Relaxed structures: ZrSe5

In ZrSe5, a fraction x of the Zr atoms was replaced by Hf. Every composition used one cell of 12 atoms with 2 of these sites, and the atoms and the lattice relaxed.

ZrSe5 (Cmcm), relaxed in rVV10 (our DFT code):
{"group": "Cmcm", "cell": {"a": 3.764, "b": 13.799, "c": 12.533}, "sites": [["Se", "4c", 0, 0.1746, 0.25], ["Se", "8f", 0, 0.2844, 0.5599], ["Se", "8f", 0, 0.4413, 0.1533], ["Zr", "4c", 0, 0.1767, 0.75]]}

ZrSe5 (Cmcm), relaxed in vdW-DF3-opt1 (Quantum ESPRESSO):
{"group": "Cmcm", "cell": {"a": 3.692, "b": 13.654, "c": 12.287}, "sites": [["Se", "4c", 0, 0.1736, 0.25], ["Se", "8f", 0, 0.2848, 0.5604], ["Se", "8f", 0, 0.4393, 0.1524], ["Zr", "4c", 0, 0.1778, 0.75]]}

ZrSe5 (Cmcm), relaxed in LDA (VASP):
{"group": "Cmcm", "cell": {"a": 3.652, "b": 13.432, "c": 12.113}, "sites": [["Se", "4c", 0, 0.1717, 0.25], ["Se", "8f", 0, 0.2857, 0.5604], ["Se", "8f", 0, 0.4393, 0.1517], ["Zr", "4c", 0, 0.1783, 0.75]]}

ZrSe5 (Cmcm), relaxed in r2SCAN+D3(BJ)-ATM+SOC (our DFT code):
{"group": "Cmcm", "cell": {"a": 3.709, "b": 13.859, "c": 12.369}, "sites": [["Se", "4c", 0, 0.1786, 0.25], ["Se", "8f", 0, 0.282, 0.5597], ["Se", "8f", 0, 0.4404, 0.1543], ["Zr", "4c", 0, 0.1764, 0.75]]}

ZrSe5 (Cmcm), relaxed in HSE06+D3(BJ) (our DFT code):
{"group": "Cmcm", "cell": {"a": 3.646, "b": 13.333, "c": 12.124}, "sites": [["Se", "4c", 0, 0.1749, 0.25], ["Se", "8f", 0, 0.2839, 0.5595], ["Se", "8f", 0, 0.4455, 0.1527], ["Zr", "4c", 0, 0.1748, 0.75]]}

ZrSe5 (Cmcm), relaxed in optB88-vdW (SIESTA):
{"group": "Cmcm", "cell": {"a": 3.759, "b": 13.79, "c": 12.621}, "sites": [["Se", "4c", 0, 0.1724, 0.25], ["Se", "8f", 0, 0.286, 0.5602], ["Se", "8f", 0, 0.4382, 0.1529], ["Zr", "4c", 0, 0.1791, 0.75]]}

HfZrSe10 (Amm2), relaxed in rVV10 (our DFT code):
{"group": "Amm2", "cell": {"a": 12.525, "b": 3.753, "c": 13.778}, "sites": [["Hf", "2b", 0.5, 0, 0.1774], ["Se", "2a", 0, 0, 0.1736], ["Se", "2b", 0.5, 0, 0.8252], ["Se", "4c", 0.0968, 0, 0.441], ["Se", "4c", 0.1904, 0, 0.715], ["Se", "4c", 0.3107, 0, 0.284], ["Se", "4c", 0.4029, 0, 0.5606], ["Zr", "2a", 0, 0, 0.8226]]}

HfZrSe10 (Amm2), relaxed in vdW-DF3-opt1 (Quantum ESPRESSO):
{"group": "Amm2", "cell": {"a": 12.282, "b": 3.683, "c": 13.639}, "sites": [["Hf", "2b", 0.5, 0, 0.1786], ["Se", "2a", 0, 0, 0.1727], ["Se", "2b", 0.5, 0, 0.8262], ["Se", "4c", 0.0976, 0, 0.4389], ["Se", "4c", 0.1899, 0, 0.7147], ["Se", "4c", 0.311, 0, 0.2844], ["Se", "4c", 0.402, 0, 0.5625], ["Zr", "2a", 0, 0, 0.8215]]}

HfZrSe10 (Amm2), relaxed in LDA (VASP):
{"group": "Amm2", "cell": {"a": 12.104, "b": 3.64, "c": 13.412}, "sites": [["Hf", "2b", 0.5, 0, 0.1791], ["Se", "2a", 0, 0, 0.1704], ["Se", "2b", 0.5, 0, 0.828], ["Se", "4c", 0.0984, 0, 0.4388], ["Se", "4c", 0.1901, 0, 0.7135], ["Se", "4c", 0.3114, 0, 0.2852], ["Se", "4c", 0.4013, 0, 0.5633], ["Zr", "2a", 0, 0, 0.8208]]}

HfZrSe10 (Amm2), relaxed in r2SCAN+D3(BJ)-ATM+SOC (our DFT code):
{"group": "Amm2", "cell": {"a": 12.36, "b": 3.696, "c": 13.835}, "sites": [["Hf", "2b", 0.5, 0, 0.1773], ["Se", "2a", 0, 0, 0.1773], ["Se", "2b", 0.5, 0, 0.8213], ["Se", "4c", 0.0957, 0, 0.44], ["Se", "4c", 0.1907, 0, 0.7172], ["Se", "4c", 0.3106, 0, 0.2815], ["Se", "4c", 0.4039, 0, 0.562], ["Zr", "2a", 0, 0, 0.8228]]}

HfZrSe10 (Amm2), relaxed in HSE06+D3(BJ) (our DFT code):
{"group": "Amm2", "cell": {"a": 12.126, "b": 3.639, "c": 13.322}, "sites": [["Hf", "2b", 0.5, 0, 0.1756], ["Se", "2a", 0, 0, 0.1742], ["Se", "2b", 0.5, 0, 0.825], ["Se", "4c", 0.0973, 0, 0.4451], ["Se", "4c", 0.1908, 0, 0.7156], ["Se", "4c", 0.3099, 0, 0.2835], ["Se", "4c", 0.4024, 0, 0.5561], ["Zr", "2a", 0, 0, 0.8245]]}

HfZrSe10 (Amm2), relaxed in optB88-vdW (SIESTA):
{"group": "Amm2", "cell": {"a": 12.61, "b": 3.748, "c": 13.746}, "sites": [["Hf", "2b", 0.5, 0, 0.1798], ["Se", "2a", 0, 0, 0.1712], ["Se", "2b", 0.5, 0, 0.8273], ["Se", "4c", 0.0972, 0, 0.438], ["Se", "4c", 0.1902, 0, 0.7133], ["Se", "4c", 0.3111, 0, 0.2855], ["Se", "4c", 0.4026, 0, 0.5639], ["Zr", "2a", 0, 0, 0.8202]]}

HfSe5 (Cmcm), relaxed in rVV10 (our DFT code):
{"group": "Cmcm", "cell": {"a": 3.743, "b": 13.755, "c": 12.518}, "sites": [["Hf", "4c", 0, 0.1781, 0.75], ["Se", "4c", 0, 0.1738, 0.25], ["Se", "8f", 0, 0.2846, 0.5604], ["Se", "8f", 0, 0.4391, 0.1528]]}

HfSe5 (Cmcm), relaxed in LDA (VASP):
{"group": "Cmcm", "cell": {"a": 3.628, "b": 13.387, "c": 12.094}, "sites": [["Hf", "4c", 0, 0.18, 0.75], ["Se", "4c", 0, 0.1707, 0.25], ["Se", "8f", 0, 0.286, 0.5609], ["Se", "8f", 0, 0.4363, 0.1512]]}

HfSe5 (Cmcm), relaxed in r2SCAN+D3(BJ)-ATM+SOC (our DFT code):
{"group": "Cmcm", "cell": {"a": 3.684, "b": 13.81, "c": 12.35}, "sites": [["Hf", "4c", 0, 0.1782, 0.75], ["Se", "4c", 0, 0.1775, 0.25], ["Se", "8f", 0, 0.2823, 0.5602], ["Se", "8f", 0, 0.4376, 0.1539]]}

HfSe5 (Cmcm), relaxed in HSE06+D3(BJ) (our DFT code):
{"group": "Cmcm", "cell": {"a": 3.632, "b": 13.31, "c": 12.124}, "sites": [["Hf", "4c", 0, 0.1762, 0.75], ["Se", "4c", 0, 0.1742, 0.25], ["Se", "8f", 0, 0.284, 0.5596], ["Se", "8f", 0, 0.4435, 0.1524]]}

HfSe5 (Cmcm), relaxed in optB88-vdW (SIESTA):
{"group": "Cmcm", "cell": {"a": 3.737, "b": 13.712, "c": 12.599}, "sites": [["Hf", "4c", 0, 0.1805, 0.75], ["Se", "4c", 0, 0.1716, 0.25], ["Se", "8f", 0, 0.2862, 0.5608], ["Se", "8f", 0, 0.4358, 0.1525]]}
